Relaxed point defects in OsIrTeSSbSe (Pc)

Each is one defect in a periodic cell, named by the atoms that it adds and removes. Nearby atoms may have rearranged, and its site needn't be the most stable one. Unless it was free, the lattice is the bulk crystal's, which may come from another functional.

Os in place of one S atom (Ir8Os9S7Sb8Se8Te8, charge -2), loosely relaxed in r2SCAN+rVV10:
48
Lattice="-5.9835 -6.1177 6.1243 5.9835 -6.1177 -6.1243 6.2961 -6.1177 6.1247" pbc="T T T"
Se 6.793 -8.392 -3.818
S 3.748 -9.917 -2.296
Sb 5.272 -6.906 -2.315
S 3.729 -3.81 -2.335
Se 6.864 -9.916 -0.759
Te 2.28 -6.887 -0.776
Os 3.069 -10.573 -0.096
Os 9.21 -10.575 -0.084
Os 3.056 -4.439 -0.083
Ir 6.061 -7.679 0.046
Sb 5.35 -11.407 0.749
S 3.813 -8.427 0.736
Se 6.948 -14.528 2.312
Te 8.536 -11.44 2.284
Se 0.77 -8.394 2.297
Se 6.932 -8.406 2.314
Te 2.325 -5.29 2.267
Te 2.425 -11.35 2.362
Os 3.151 -13.874 3.003
Os 9.294 -13.88 2.982
Os 3.112 -7.773 2.97
Ir 6.179 -10.668 3.064
Ir -0.011 -10.642 3.104
Ir -0.018 -4.511 3.101
S 3.891 -16.006 3.803
Sb 5.427 -13.013 3.809
Os 3.885 -9.873 3.819
Sb -0.723 -6.901 3.818
Sb 5.416 -6.917 3.823
Te 2.421 -6.871 5.337
Se 7.017 -16.037 5.371
Te 2.443 -13.028 5.367
Se 0.851 -9.916 5.371
Se 7.01 -9.919 5.363
Te -3.687 -6.902 5.384
Os 3.18 -10.604 6.056
Ir 6.216 -13.789 6.163
Ir 0.071 -7.675 6.167
Ir 6.225 -7.675 6.172
S -2.168 -8.414 6.844
Sb 5.514 -17.523 6.886
S 3.966 -14.537 6.861
Sb -0.65 -11.409 6.888
Sb 5.489 -11.41 6.877
S 3.975 -8.412 6.883
Te 2.51 -11.439 8.465
Os 3.28 -13.867 9.143
Ir 0.151 -10.653 9.241

Os in place of one S atom (Ir8Os9S7Sb8Se8Te8, charge +1, atomic moments summing to 0.9 μB), loosely relaxed in r2SCAN+rVV10:
48
Lattice="-5.9835 -6.1177 6.1243 5.9835 -6.1177 -6.1243 6.2961 -6.1177 6.1247" pbc="T T T"
Se 6.764 -8.405 -3.828
S 3.706 -3.816 -2.358
Sb 5.25 -6.917 -2.327
Se 6.846 -9.939 -0.767
Te 2.28 -6.923 -0.77
Os 3.048 -10.605 -0.142
Os 9.184 -10.611 -0.1
Os 3.034 -4.481 -0.092
Ir 6.061 -7.689 0.023
Sb 5.338 -11.418 0.729
Sb 11.477 -11.416 0.736
S 3.803 -8.441 0.668
Sb 5.333 -5.304 0.733
Se 6.923 -14.526 2.3
Te 2.318 -11.439 2.273
Te 8.517 -11.432 2.289
Se 0.764 -8.385 2.289
Se 6.916 -8.409 2.294
Te 2.341 -5.27 2.289
Os 3.132 -13.906 2.97
Os 9.264 -13.881 2.98
Os 3.142 -7.845 2.999
Ir -0.049 -10.645 3.086
Ir 6.126 -10.631 3.09
Ir -0.024 -4.529 3.091
Os 3.797 -9.98 3.749
Sb 5.414 -13.033 3.795
Sb -0.736 -6.918 3.81
Sb 5.434 -6.915 3.814
S -2.273 -3.824 3.765
S 3.87 -3.802 3.755
Se 6.995 -16.054 5.35
Te 2.445 -13.069 5.352
Se 0.841 -9.926 5.351
Se 6.989 -9.939 5.365
Te -3.698 -6.937 5.357
Te 2.438 -6.928 5.366
Os 3.223 -10.573 5.962
Ir 6.209 -13.806 6.147
Ir 0.083 -7.689 6.155
Ir 6.214 -7.688 6.163
S 3.945 -14.54 6.827
S -2.19 -8.425 6.823
Sb 5.501 -11.431 6.874
S 3.962 -8.387 6.859
Te 2.489 -11.452 8.441
Os 3.266 -13.882 9.109
Ir 0.13 -10.652 9.214

Os in place of one S atom (Ir8Os9S7Sb8Se8Te8, charge +3, atomic moments summing to 0.8 μB), relaxed in r2SCAN+rVV10:
48
Lattice="-5.9835 -6.1177 6.1243 5.9835 -6.1177 -6.1243 6.2961 -6.1177 6.1247" pbc="T T T"
Se 6.755 -8.377 -3.854
S 3.718 -3.801 -2.354
Sb 5.259 -6.903 -2.328
Se 6.853 -9.935 -0.771
Te 2.288 -6.929 -0.74
Se 0.745 -3.903 -0.719
Os 3.053 -10.587 -0.075
Os 9.194 -10.606 -0.094
Os 3.065 -4.485 -0.075
Ir 6.061 -7.693 0.02
Sb 5.347 -11.423 0.732
S 3.799 -8.445 0.688
Se 6.916 -14.502 2.309
Te 8.549 -11.423 2.296
Se 0.765 -8.377 2.288
Se 6.95 -8.387 2.268
Te 2.36 -5.272 2.319
Te 2.433 -11.315 2.379
Os 3.127 -13.859 2.97
Os 9.254 -13.867 3.002
Os 3.131 -7.885 3.028
Ir -0.003 -10.641 3.084
Ir 6.153 -10.63 3.09
Ir -0.014 -4.515 3.092
Sb 5.442 -6.857 3.727
S 3.858 -3.779 3.749
Sb 5.412 -13.031 3.808
Sb -0.731 -6.904 3.817
S -2.27 -3.818 3.791
Os 4.412 -9.448 4.3
Se 0.846 -9.918 5.342
Se 7.009 -16.059 5.359
Te 2.429 -13.059 5.355
Te -3.719 -6.948 5.374
Te 2.387 -6.89 5.393
Os 3.187 -10.551 5.985
Ir 6.087 -7.809 6.079
Ir 6.207 -13.819 6.154
Ir 0.058 -7.69 6.161
S 3.952 -14.536 6.826
S -2.201 -8.418 6.839
Sb 5.519 -17.557 6.852
Sb 5.481 -11.472 6.91
Sb -0.622 -11.416 6.854
S 3.878 -8.37 6.913
Te 2.519 -11.419 8.472
Os 3.277 -13.859 9.116
Ir 0.148 -10.615 9.21

Os in place of one S atom (Ir8Os9S7Sb8Se8Te8, charge -1, atomic moments summing to 0.9 μB), loosely relaxed in r2SCAN+rVV10:
48
Lattice="-5.9835 -6.1177 6.1243 5.9835 -6.1177 -6.1243 6.2961 -6.1177 6.1247" pbc="T T T"
Se 6.783 -8.385 -3.815
S 3.732 -9.924 -2.312
S 9.87 -9.895 -2.334
Sb 5.274 -6.902 -2.311
S 3.729 -3.806 -2.337
Se 6.861 -9.927 -0.755
Te 2.296 -6.902 -0.761
Os 3.066 -10.573 -0.096
Os 9.205 -10.589 -0.08
Os 3.051 -4.449 -0.075
Ir 6.066 -7.681 0.046
Sb 5.349 -11.407 0.749
S 3.812 -8.418 0.72
Se 6.945 -14.52 2.311
Te 8.544 -11.428 2.303
Se 0.77 -8.39 2.299
Se 6.931 -8.407 2.317
Te 2.343 -5.264 2.293
Te 2.408 -11.372 2.358
Os 3.146 -13.885 3.002
Os 9.289 -13.873 2.994
Os 3.106 -7.749 2.994
Ir 6.184 -10.668 3.065
Ir -0.018 -10.64 3.097
Ir -0.015 -4.509 3.097
Sb 5.423 -13.016 3.805
Os 3.873 -9.9 3.81
Sb -0.722 -6.901 3.814
Sb 5.422 -6.916 3.819
Se 7.014 -16.039 5.367
Te 2.444 -13.034 5.369
Se 0.853 -9.918 5.361
Se 7.006 -9.919 5.371
Te -3.686 -6.904 5.381
Te 2.447 -6.902 5.369
Os 3.185 -10.593 6.039
Ir 6.223 -13.789 6.161
Ir 0.085 -7.675 6.161
Ir 6.229 -7.67 6.174
S -2.175 -8.405 6.845
Sb 5.516 -17.522 6.88
S 3.959 -14.529 6.851
Sb -0.641 -11.407 6.879
Sb 5.492 -11.408 6.873
S 3.981 -8.393 6.878
Te 2.503 -11.44 8.466
Os 3.281 -13.865 9.141
Ir 0.146 -10.647 9.237

Sb in place of one Ir atom (Ir7Os8S8Sb9Se8Te8, charge +2), relaxed in r2SCAN+rVV10:
48
Lattice="-5.9835 -6.1177 6.1243 5.9835 -6.1177 -6.1243 6.2961 -6.1177 6.1247" pbc="T T T"
Se 6.744 -8.387 -3.823
S 3.746 -3.793 -2.361
Sb 5.258 -6.903 -2.327
Se 6.864 -9.923 -0.794
Te 2.278 -6.929 -0.768
Se 0.75 -3.761 -0.639
Os 3.019 -10.591 -0.111
Os 9.194 -10.6 -0.104
Os 3.033 -4.496 -0.078
Ir 6.034 -7.696 0.013
Sb 5.295 -11.461 0.517
S 3.775 -8.411 0.699
Sb 5.324 -5.315 0.749
Te 8.645 -11.459 2.253
Te 2.339 -11.422 2.272
Se 0.775 -8.399 2.291
Se 6.966 -8.279 2.253
Te 2.338 -5.291 2.286
Os 3.088 -13.857 2.96
Os 9.276 -13.873 2.971
Os 3.084 -7.717 2.987
Sb 6.042 -10.65 3.093
Ir -0.007 -10.641 3.076
Ir -0.016 -4.523 3.069
S 3.849 -3.831 3.746
S 3.639 -9.847 3.842
Sb -0.727 -6.921 3.765
Sb 5.385 -6.896 3.813
S -2.282 -3.803 3.752
Sb 5.371 -13.256 3.854
Se 6.998 -16.059 5.348
Te -3.715 -6.921 5.349
Te 2.41 -13.028 5.353
Se 0.817 -9.951 5.367
Te 2.423 -6.918 5.358
Os 3.159 -10.591 6.05
Ir 0.062 -7.716 6.132
Ir 6.21 -13.833 6.173
Ir 6.197 -7.677 6.152
Sb 5.511 -17.523 6.845
S 3.938 -14.539 6.819
S -2.218 -8.421 6.82
S 3.936 -8.412 6.83
Sb 5.462 -11.436 6.856
Te 2.507 -11.407 8.44
Se 0.957 -8.407 8.394
Os 3.266 -13.866 9.11
Ir 0.14 -10.645 9.209

Sb in place of one Ir atom (Ir7Os8S8Sb9Se8Te8, charge +4, atomic moments summing to 1.7 μB), loosely relaxed in r2SCAN+rVV10:
48
Lattice="-5.9835 -6.1177 6.1243 5.9835 -6.1177 -6.1243 6.2961 -6.1177 6.1247" pbc="T T T"
Se 6.749 -8.408 -3.824
Sb 5.27 -6.922 -2.318
S 3.749 -3.814 -2.349
Se 6.87 -9.911 -0.794
Te 2.291 -6.933 -0.763
Se 0.755 -3.772 -0.624
Os 3.025 -10.581 -0.098
Os 9.187 -10.598 -0.1
Os 3.022 -4.481 -0.086
Ir 6.054 -7.696 0.033
Sb 5.293 -11.471 0.483
S 3.786 -8.409 0.694
Sb 5.319 -5.314 0.758
Te 8.682 -11.475 2.243
Te 2.347 -11.436 2.27
Se 0.774 -8.413 2.284
Se 6.98 -8.272 2.252
Te 2.344 -5.306 2.299
Os 3.091 -13.866 2.953
Os 9.274 -13.88 2.978
Os 3.096 -7.76 2.988
Ir 0 -10.659 3.083
Sb 6.073 -10.65 3.099
Ir -0.015 -4.542 3.083
S -2.266 -3.811 3.749
S 3.857 -3.847 3.746
Sb 5.374 -13.297 3.842
Sb -0.724 -6.943 3.768
Sb 5.386 -6.895 3.824
S 3.599 -9.842 3.861
Se 7.006 -16.059 5.349
Te 2.428 -13.035 5.352
Se 0.813 -9.961 5.374
Te -3.707 -6.929 5.353
Te 2.443 -6.926 5.361
Os 3.17 -10.581 6.036
Ir 0.082 -7.719 6.144
Ir 6.204 -7.693 6.146
Ir 6.222 -13.827 6.167
Sb 5.523 -17.529 6.843
S 3.947 -14.542 6.815
S -2.206 -8.415 6.814
S 3.947 -8.415 6.829
Sb 5.463 -11.454 6.875
Te 2.52 -11.411 8.442
Se 0.971 -8.431 8.388
Os 3.262 -13.9 9.11
Ir 0.146 -10.658 9.219

Sb in place of one Ir atom (Ir7Os8S8Sb9Se8Te8, charge +3, atomic moments summing to 0.9 μB), loosely relaxed in r2SCAN+rVV10:
48
Lattice="-5.9835 -6.1177 6.1243 5.9835 -6.1177 -6.1243 6.2961 -6.1177 6.1247" pbc="T T T"
Se 6.75 -8.403 -3.821
S 3.741 -3.811 -2.355
Sb 5.264 -6.919 -2.317
Se 6.87 -9.914 -0.789
Te 2.287 -6.934 -0.765
Se 0.76 -3.769 -0.628
Os 3.022 -10.591 -0.1
Os 9.188 -10.596 -0.107
Os 3.029 -4.484 -0.084
Ir 6.052 -7.692 0.03
Sb 5.298 -11.47 0.497
S 3.789 -8.413 0.695
Sb 5.324 -5.316 0.757
Te 8.665 -11.471 2.238
Te 2.345 -11.437 2.27
Se 0.781 -8.417 2.286
Se 6.971 -8.294 2.264
Te 2.348 -5.304 2.298
Os 3.092 -13.867 2.955
Os 9.275 -13.88 2.978
Os 3.097 -7.748 2.984
Ir -0.004 -10.658 3.083
Sb 6.057 -10.667 3.098
Ir -0.011 -4.539 3.08
S -2.27 -3.81 3.745
S 3.856 -3.839 3.744
S 3.614 -9.849 3.845
Sb -0.721 -6.944 3.767
Sb 5.393 -6.902 3.816
Sb 5.377 -13.268 3.855
Te -3.707 -6.928 5.349
Se 7.003 -16.061 5.35
Te 2.427 -13.036 5.351
Se 0.82 -9.961 5.375
Te 2.442 -6.926 5.355
Os 3.174 -10.592 6.041
Ir 0.082 -7.719 6.14
Ir 6.221 -13.833 6.176
Ir 6.204 -7.691 6.15
Sb 5.518 -17.531 6.843
S 3.948 -14.541 6.82
S -2.205 -8.416 6.814
S 3.945 -8.421 6.829
Sb 5.468 -11.452 6.872
Te 2.516 -11.416 8.438
Se 0.961 -8.423 8.398
Os 3.27 -13.881 9.11
Ir 0.149 -10.657 9.216

Sb in place of one Ir atom (Ir7Os8S8Sb9Se8Te8, charge +5, atomic moments summing to 0.9 μB), loosely relaxed in r2SCAN+rVV10:
48
Lattice="-5.9835 -6.1177 6.1243 5.9835 -6.1177 -6.1243 6.2961 -6.1177 6.1247" pbc="T T T"
Se 6.751 -8.411 -3.821
S 3.749 -3.822 -2.353
Sb 5.27 -6.922 -2.319
Se 6.881 -9.899 -0.787
Te 2.292 -6.937 -0.761
Se 0.76 -3.775 -0.604
Os 3.032 -10.58 -0.087
Os 9.188 -10.596 -0.106
Os 3.017 -4.475 -0.099
Ir 6.053 -7.697 0.035
Sb 5.294 -11.486 0.441
S 3.783 -8.404 0.7
Sb 5.315 -5.315 0.762
Te 8.693 -11.472 2.235
Te 2.349 -11.438 2.272
Se 0.777 -8.416 2.276
Se 6.971 -8.257 2.254
Te 2.345 -5.304 2.302
Os 3.087 -13.868 2.951
Os 9.269 -13.879 2.982
Os 3.097 -7.764 2.994
Ir 0.001 -10.66 3.082
Sb 6.087 -10.63 3.122
Ir -0.021 -4.546 3.093
S -2.261 -3.806 3.745
S 3.858 -3.847 3.745
Sb 5.369 -13.307 3.839
Sb -0.725 -6.957 3.762
Sb 5.38 -6.881 3.829
S 3.578 -9.832 3.864
Se 7.016 -16.059 5.346
Te 2.429 -13.032 5.351
Se 0.808 -9.967 5.374
Te -3.707 -6.933 5.353
Te 2.442 -6.93 5.366
Os 3.173 -10.575 6.03
Ir 0.082 -7.727 6.147
Ir 6.205 -7.701 6.141
Ir 6.223 -13.83 6.166
Sb 5.53 -17.53 6.839
S 3.942 -14.538 6.811
S -2.209 -8.416 6.812
S 3.951 -8.414 6.827
Sb 5.457 -11.469 6.888
Te 2.52 -11.404 8.442
Se 0.971 -8.432 8.385
Os 3.256 -13.901 9.102
Ir 0.146 -10.653 9.22

Sb in place of one Os atom (Ir8Os7S8Sb9Se8Te8, charge +1), loosely relaxed in r2SCAN+rVV10:
48
Lattice="-5.9835 -6.1177 6.1243 5.9835 -6.1177 -6.1243 6.2961 -6.1177 6.1247" pbc="T T T"
Se 6.76 -8.405 -3.827
Sb 5.256 -6.931 -2.34
S 3.719 -3.824 -2.346
Se 6.848 -9.935 -0.768
Te 2.252 -6.915 -0.798
Os 3.051 -10.622 -0.115
Os 9.202 -10.548 -0.063
Os 3.036 -4.481 -0.093
Ir 6.06 -7.705 -0.013
S 3.871 -8.505 0.45
Sb 5.344 -11.436 0.74
Sb 5.342 -5.307 0.718
Se 0.549 -8.477 2.188
Te 2.355 -11.446 2.278
Te 8.532 -11.414 2.301
Se 6.899 -8.428 2.287
Te 2.314 -5.171 2.295
Sb 3.131 -7.931 2.93
Os 3.115 -13.862 2.958
Os 9.267 -13.88 2.958
Ir -0.021 -10.679 3.082
Ir 6.182 -10.707 3.087
Ir -0.039 -4.52 3.082
S -2.283 -3.824 3.734
S 3.889 -16.01 3.792
Sb 5.425 -13.075 3.754
Sb -0.74 -6.908 3.81
S 4.011 -10.212 3.89
Sb 5.548 -6.877 3.854
Se 7.009 -16.06 5.335
Te 2.432 -13.048 5.349
Se 0.874 -9.936 5.338
Se 7.007 -9.952 5.361
Te -3.683 -6.948 5.371
Te 2.405 -6.831 5.509
Ir 6.175 -13.811 6.108
Os 3.193 -10.635 6.051
Ir 0.071 -7.694 6.158
Ir 6.227 -7.699 6.171
S 3.924 -14.516 6.812
S -2.18 -8.432 6.817
S 3.954 -8.43 6.835
Sb 5.5 -17.538 6.856
Sb 5.488 -11.438 6.868
Te 2.513 -11.43 8.416
Se 0.958 -8.431 8.4
Os 3.257 -13.861 9.114
Ir 0.162 -10.644 9.205

Sb in place of one Os atom (Ir8Os7S8Sb9Se8Te8, charge +3), loosely relaxed in r2SCAN+rVV10:
48
Lattice="-5.9835 -6.1177 6.1243 5.9835 -6.1177 -6.1243 6.2961 -6.1177 6.1247" pbc="T T T"
Se 6.741 -8.384 -3.831
S 3.717 -3.818 -2.357
Sb 5.238 -6.917 -2.336
Se 6.828 -9.933 -0.76
Te 2.26 -6.904 -0.795
Os 3.035 -10.62 -0.101
Os 9.172 -10.58 -0.085
Os 3.034 -4.468 -0.104
Ir 6.049 -7.697 0.003
S 3.859 -8.51 0.45
Sb 11.467 -11.419 0.741
Sb 5.333 -11.432 0.754
Se 0.611 -8.429 2.248
Te 2.344 -11.452 2.27
Te 8.511 -11.395 2.309
Se 6.922 -8.413 2.296
Te 2.29 -5.123 2.261
Sb 3.163 -7.857 2.911
Os 3.103 -13.867 2.971
Os 9.245 -13.864 2.959
Ir -0.007 -10.658 3.089
Ir 6.143 -10.673 3.103
Ir -0.045 -4.499 3.092
S -2.295 -3.82 3.729
Sb 5.405 -13.071 3.778
Sb -0.734 -6.874 3.84
Sb 5.59 -6.866 3.85
S 3.856 -3.793 3.753
S 3.959 -10.183 3.862
Se 6.995 -16.065 5.346
Se 0.865 -9.933 5.35
Te 2.429 -13.053 5.361
Se 6.997 -9.945 5.363
Te -3.68 -6.954 5.374
Te 2.386 -6.866 5.513
Os 3.191 -10.614 6.037
Ir 6.204 -13.812 6.135
Ir 0.055 -7.701 6.172
Ir 6.202 -7.708 6.163
S 3.927 -14.528 6.81
Sb -0.646 -11.415 6.833
S -2.189 -8.419 6.819
S 3.939 -8.424 6.835
Sb 5.483 -11.429 6.862
Te 2.525 -11.423 8.41
Se 0.936 -8.414 8.419
Os 3.286 -13.876 9.1
Ir 0.157 -10.641 9.187

Sb in place of one Os atom (Ir8Os7S8Sb9Se8Te8, charge -1), loosely relaxed in r2SCAN+rVV10:
48
Lattice="-5.9835 -6.1177 6.1243 5.9835 -6.1177 -6.1243 6.2961 -6.1177 6.1247" pbc="T T T"
Se 6.763 -8.408 -3.815
Sb 5.245 -6.912 -2.335
S 3.73 -3.797 -2.328
Se 6.844 -9.913 -0.764
Te 2.243 -6.891 -0.812
Os 3.046 -10.608 -0.135
Os 9.199 -10.525 -0.081
Os 3.037 -4.464 -0.097
Ir 6.046 -7.69 -0.012
S 3.881 -8.52 0.428
Sb 5.332 -11.432 0.749
Sb 11.465 -11.419 0.743
Sb 5.333 -5.297 0.726
Se 0.538 -8.448 2.199
Te 2.336 -11.451 2.252
Te 8.515 -11.434 2.268
Se 6.885 -8.426 2.291
Te 2.28 -5.198 2.262
Sb 3.141 -7.937 2.921
Os 3.118 -13.867 2.962
Os 9.259 -13.876 2.959
Ir -0.027 -10.664 3.082
Ir 6.175 -10.703 3.096
Ir -0.051 -4.51 3.096
S -2.287 -3.804 3.745
S 3.887 -15.992 3.795
Sb 5.419 -13.068 3.758
Sb -0.76 -6.892 3.826
S 4.022 -10.187 3.924
Sb 5.527 -6.859 3.892
Se 7.001 -16.048 5.341
Te 2.414 -13.012 5.334
Se 0.88 -9.912 5.342
Te -3.712 -6.919 5.345
Se 7.011 -9.939 5.361
Te 2.376 -6.791 5.464
Ir 6.172 -13.803 6.108
Os 3.212 -10.617 6.07
Ir 0.052 -7.685 6.16
Ir 6.225 -7.703 6.191
S 3.928 -14.518 6.832
Sb 5.489 -11.436 6.881
S 3.986 -8.458 6.866
S -2.177 -8.435 6.851
Te 2.483 -11.454 8.405
Se 0.953 -8.431 8.393
Os 3.257 -13.869 9.112
Ir 0.149 -10.636 9.214

Sb in place of one Os atom (Ir8Os7S8Sb9Se8Te8, charge +2, atomic moments summing to 0.8 μB), loosely relaxed in r2SCAN+rVV10:
48
Lattice="-5.9835 -6.1177 6.1243 5.9835 -6.1177 -6.1243 6.2961 -6.1177 6.1247" pbc="T T T"
Se 6.755 -8.398 -3.829
S 3.721 -3.823 -2.351
Sb 5.25 -6.926 -2.342
Se 6.84 -9.94 -0.765
Te 2.262 -6.917 -0.797
Os 3.046 -10.627 -0.112
Os 9.187 -10.57 -0.069
Os 3.037 -4.479 -0.097
Ir 6.058 -7.705 -0.012
S 3.87 -8.513 0.44
Sb 5.341 -11.438 0.747
Sb 11.479 -11.424 0.737
Sb 5.344 -5.307 0.71
Se 0.576 -8.451 2.219
Te 2.354 -11.449 2.273
Te 8.526 -11.407 2.311
Se 6.907 -8.424 2.288
Te 2.307 -5.149 2.279
Sb 3.156 -7.901 2.915
Os 3.114 -13.867 2.964
Os 9.258 -13.875 2.956
Ir -0.01 -10.669 3.085
Ir 6.168 -10.696 3.095
Ir -0.038 -4.512 3.086
S -2.287 -3.827 3.729
Sb 5.42 -13.078 3.766
Sb -0.737 -6.893 3.826
S 3.871 -3.791 3.773
S 3.989 -10.204 3.876
Sb 5.574 -6.876 3.854
Se 7.004 -16.071 5.339
Se 0.874 -9.939 5.343
Te 2.435 -13.054 5.355
Se 7.004 -9.953 5.361
Te -3.678 -6.957 5.373
Te 2.404 -6.856 5.507
Os 3.198 -10.63 6.045
Ir 6.194 -13.819 6.118
Ir 0.07 -7.7 6.165
Ir 6.22 -7.707 6.169
S 3.928 -14.524 6.809
S -2.18 -8.43 6.816
S 3.952 -8.429 6.833
Sb 5.491 -11.44 6.864
Te 2.52 -11.429 8.412
Se 0.949 -8.427 8.409
Os 3.269 -13.868 9.108
Ir 0.16 -10.647 9.194

Sb in place of one Se atom (Ir8Os8S8Sb9Se7Te8, charge +1), loosely relaxed in r2SCAN+rVV10:
48
Lattice="-5.9835 -6.1177 6.1243 5.9835 -6.1177 -6.1243 6.2961 -6.1177 6.1247" pbc="T T T"
S 3.709 -3.838 -2.369
Sb 5.26 -7.009 -2.349
Se 6.857 -9.962 -0.785
Te 2.285 -6.93 -0.817
Os 3.038 -10.619 -0.093
Os 9.189 -10.616 -0.095
Os 3.04 -4.506 -0.096
Ir 6.067 -7.719 0.004
Sb 5.344 -11.434 0.717
Sb 11.479 -11.446 0.75
S 3.819 -8.434 0.664
Sb 5.341 -5.332 0.716
Sb 0.851 -8.459 2.198
Te 2.367 -11.463 2.294
Te 8.504 -11.433 2.271
Se 6.901 -8.407 2.289
Te 2.391 -5.34 2.282
Se 0.795 -2.331 2.286
Os 9.261 -13.889 2.942
Os 3.189 -7.792 2.949
Os 3.12 -13.894 2.959
Ir -0.018 -10.695 3.131
Ir 6.141 -10.662 3.058
Ir 0.01 -4.577 3.067
Sb 5.413 -13.047 3.733
S 3.899 -9.956 3.746
S -2.268 -3.838 3.731
S 3.879 -3.829 3.743
Sb -0.789 -6.915 3.839
Sb 5.466 -6.9 3.824
Se 6.994 -16.073 5.34
Te 2.456 -13.059 5.346
Se 7.007 -9.957 5.338
Te 2.464 -6.95 5.331
Se 0.871 -9.952 5.356
Te -3.7 -6.946 5.356
Os 3.201 -10.615 6.029
Ir 6.213 -13.799 6.083
Ir 0.084 -7.711 6.13
Ir 6.232 -7.714 6.152
S 3.952 -14.543 6.822
Sb 5.5 -11.437 6.83
S -2.19 -8.441 6.813
S 3.952 -8.434 6.801
Te 2.523 -11.44 8.399
Se 0.953 -8.426 8.387
Os 3.262 -13.885 9.085
Ir 0.168 -10.663 9.196

Sb in place of one S atom (Ir8Os8S7Sb9Se8Te8, charge -1), loosely relaxed in r2SCAN+rVV10:
48
Lattice="-5.9835 -6.1177 6.1243 5.9835 -6.1177 -6.1243 6.2961 -6.1177 6.1247" pbc="T T T"
Se 6.772 -8.391 -3.819
S 3.739 -3.807 -2.354
Sb 5.272 -6.909 -2.309
Se 6.862 -9.927 -0.753
Te 2.295 -6.907 -0.759
Os 3.051 -10.592 -0.103
Os 9.212 -10.594 -0.077
Os 3.054 -4.458 -0.077
Ir 6.07 -7.682 0.039
S 3.78 -8.387 0.717
Sb 5.352 -11.406 0.75
Se 6.943 -14.514 2.305
Te 2.319 -11.453 2.273
Te 8.579 -11.436 2.292
Se 0.791 -8.379 2.312
Se 6.937 -8.396 2.315
Te 2.353 -5.222 2.293
Os 3.135 -13.877 3
Os 9.285 -13.863 2.996
Os 3.093 -7.608 2.951
Ir 6.255 -10.678 3.066
Ir -0.024 -10.643 3.094
Ir -0.005 -4.505 3.099
Sb 5.438 -13.027 3.795
Sb 3.933 -9.887 3.822
Sb -0.718 -6.9 3.813
Sb 5.412 -6.88 3.806
S -2.261 -3.806 3.802
S 3.878 -3.78 3.78
Se 7.01 -16.042 5.373
Te 2.459 -13.03 5.391
Se 0.865 -9.943 5.387
Se 7.023 -9.947 5.366
Te -3.692 -6.916 5.376
Te 2.436 -6.892 5.354
Ir 6.222 -13.795 6.159
Os 3.172 -10.619 6.178
Ir 0.079 -7.681 6.158
Ir 6.216 -7.693 6.153
S 3.959 -14.525 6.847
S -2.181 -8.407 6.845
Sb 5.511 -17.538 6.868
Sb -0.643 -11.416 6.886
Sb 5.493 -11.42 6.891
S 3.942 -8.422 6.871
Te 2.505 -11.431 8.51
Os 3.282 -13.861 9.143
Ir 0.153 -10.628 9.242

Te in place of one Ir atom (Ir7Os8S8Sb8Se8Te9, charge +1), loosely relaxed in r2SCAN+rVV10:
48
Lattice="-5.9835 -6.1177 6.1243 5.9835 -6.1177 -6.1243 6.2961 -6.1177 6.1247" pbc="T T T"
Se 6.732 -8.392 -3.816
Sb 5.237 -6.904 -2.324
Se 6.845 -9.923 -0.768
Te 2.284 -6.905 -0.765
Se 0.779 -3.753 -0.615
Os 3.012 -10.593 -0.113
Os 9.182 -10.599 -0.103
Ir 6.044 -7.664 0.006
Os 3.044 -4.468 -0.045
Sb 5.267 -11.512 0.502
S 3.792 -8.417 0.698
Sb 5.321 -5.312 0.76
Te 8.633 -11.464 2.248
Se 7.038 -8.22 2.21
Te 2.301 -11.437 2.266
Se 0.776 -8.407 2.272
Te 2.352 -5.299 2.298
Os 3.071 -13.879 2.973
Os 9.26 -13.873 2.962
Te 5.975 -10.673 3.045
Os 3.085 -7.733 2.979
Ir -0.039 -10.644 3.072
Ir 0.001 -4.527 3.089
Sb 5.356 -13.261 3.82
S -2.254 -9.861 3.792
S 3.55 -9.865 3.841
Sb -0.694 -6.924 3.772
Sb 5.41 -6.942 3.796
S -2.272 -3.789 3.762
S 3.856 -3.834 3.759
Te 2.413 -13.027 5.346
Te -3.712 -6.921 5.344
Se 6.994 -16.045 5.354
Se 0.806 -9.961 5.365
Te 2.44 -6.919 5.351
Os 3.148 -10.596 6.043
Ir 0.089 -7.731 6.123
Ir 6.21 -13.811 6.154
Ir 6.21 -7.668 6.17
Sb 5.498 -17.521 6.84
S 3.958 -14.538 6.826
S -2.203 -8.427 6.835
S 3.945 -8.419 6.832
Sb 5.476 -11.407 6.854
Te 2.518 -11.407 8.441
Se 0.953 -8.424 8.387
Os 3.325 -13.842 9.12
Ir 0.142 -10.662 9.225

Te in place of one Ir atom (Ir7Os8S8Sb8Se8Te9, charge +3), loosely relaxed in r2SCAN+rVV10:
48
Lattice="-5.9835 -6.1177 6.1243 5.9835 -6.1177 -6.1243 6.2961 -6.1177 6.1247" pbc="T T T"
Se 6.739 -8.391 -3.816
Sb 5.254 -6.903 -2.317
Se 6.864 -9.911 -0.786
Te 2.285 -6.92 -0.763
Se 0.764 -3.747 -0.604
Os 3.018 -10.583 -0.106
Os 9.185 -10.597 -0.103
Os 3.024 -4.478 -0.078
Ir 6.042 -7.688 0.026
Sb 5.281 -11.473 0.472
S 3.779 -8.407 0.7
Sb 5.317 -5.306 0.758
Te 8.671 -11.477 2.232
Se 6.992 -8.239 2.24
Te 2.328 -11.417 2.273
Se 0.768 -8.407 2.283
Te 2.341 -5.294 2.289
Os 3.08 -13.852 2.952
Os 9.268 -13.872 2.973
Os 3.079 -7.727 2.976
Te 6.057 -10.689 3.067
Ir -0.018 -10.645 3.082
Ir -0.01 -4.528 3.084
S 3.851 -3.84 3.746
Sb 5.36 -13.303 3.848
S -2.238 -9.901 3.778
S 3.605 -9.85 3.844
Sb -0.724 -6.93 3.759
Sb 5.379 -6.907 3.813
S -2.274 -3.802 3.751
Te 2.432 -6.922 5.348
Se 6.999 -16.053 5.352
Te 2.415 -13.023 5.352
Se 0.811 -9.949 5.372
Te -3.718 -6.919 5.352
Os 3.156 -10.584 6.043
Ir 0.07 -7.713 6.139
Ir 6.215 -13.82 6.167
Ir 6.195 -7.677 6.153
Sb 5.513 -17.521 6.846
S 3.941 -14.536 6.816
S -2.219 -8.411 6.821
S 3.934 -8.412 6.828
Sb 5.463 -11.426 6.858
Te 2.515 -11.398 8.442
Se 0.961 -8.419 8.386
Os 3.262 -13.881 9.115
Ir 0.143 -10.652 9.22
